Relaxed structures: Fm-3m ThSe(100) on I41/amd HfSiO4(110)

6 cells of ThSe(100) on 4 of HfSiO4(110), with [001] along [001]; the film is strained by +4.3% and +0.6% in the plane and −0.7% along its normal. The learned potential PET-MAD placed the film on the substrate, for up to three pairs of terminations. DFT then relaxed up to 6 Å on each side of the interface, with the rest of the substrate held and the rest of the film rigid, and the same atoms of each slab alone.

The strained slab of Fm-3m ThSe(100) alone (24 Se and 24 Th atoms), relaxed in r2SCAN+rVV10:
48
Lattice="3.2248 5.0152 0 -15.5995 10.0304 0 0 0 22.4" pbc="T T F"
Se -0.282 3.718 6.515
Se -5.483 7.061 6.514
Se -1.377 7.963 6.508
Se -10.679 10.41 6.513
Se -6.576 11.309 6.507
Se -11.779 14.649 6.508
Th -2.843 5.36 7.026
Th 1.181 6.323 7.025
Th -12.441 8.001 7.025
Th -8.043 8.705 7.026
Th -4.021 9.666 7.025
Th -13.244 12.043 7.026
Th -4.408 2.85 9.581
Th -0.471 3.842 9.588
Th -9.607 6.196 9.581
Th -5.668 7.189 9.587
Th -14.806 9.539 9.581
Th -10.871 10.528 9.587
Se -7.029 4.522 9.867
Se -3.064 5.532 9.868
Se 1.393 6.19 9.867
Se -8.262 8.876 9.868
Se -13.462 12.22 9.868
Se -9.007 12.876 9.867
Se -4.531 2.922 12.595
Se -0.319 3.758 12.595
Se -9.731 6.266 12.595
Se -5.519 7.101 12.595
Se -14.931 9.609 12.595
Se -10.719 10.445 12.595
Th -1.92 1.242 12.819
Th -7.12 4.585 12.819
Th -2.907 5.421 12.819
Th -12.32 7.929 12.819
Th -8.107 8.765 12.819
Th -13.307 12.108 12.819
Th 0.027 3.453 15.382
Th -5.173 6.796 15.382
Th -0.96 7.632 15.382
Th -10.373 10.14 15.382
Th -6.16 10.976 15.382
Th -11.36 14.319 15.382
Se -2.591 5.141 15.878
Se 1.621 5.976 15.878
Se -7.791 8.484 15.878
Se -3.579 9.32 15.878
Se -12.991 11.827 15.878
Se -8.778 12.663 15.878
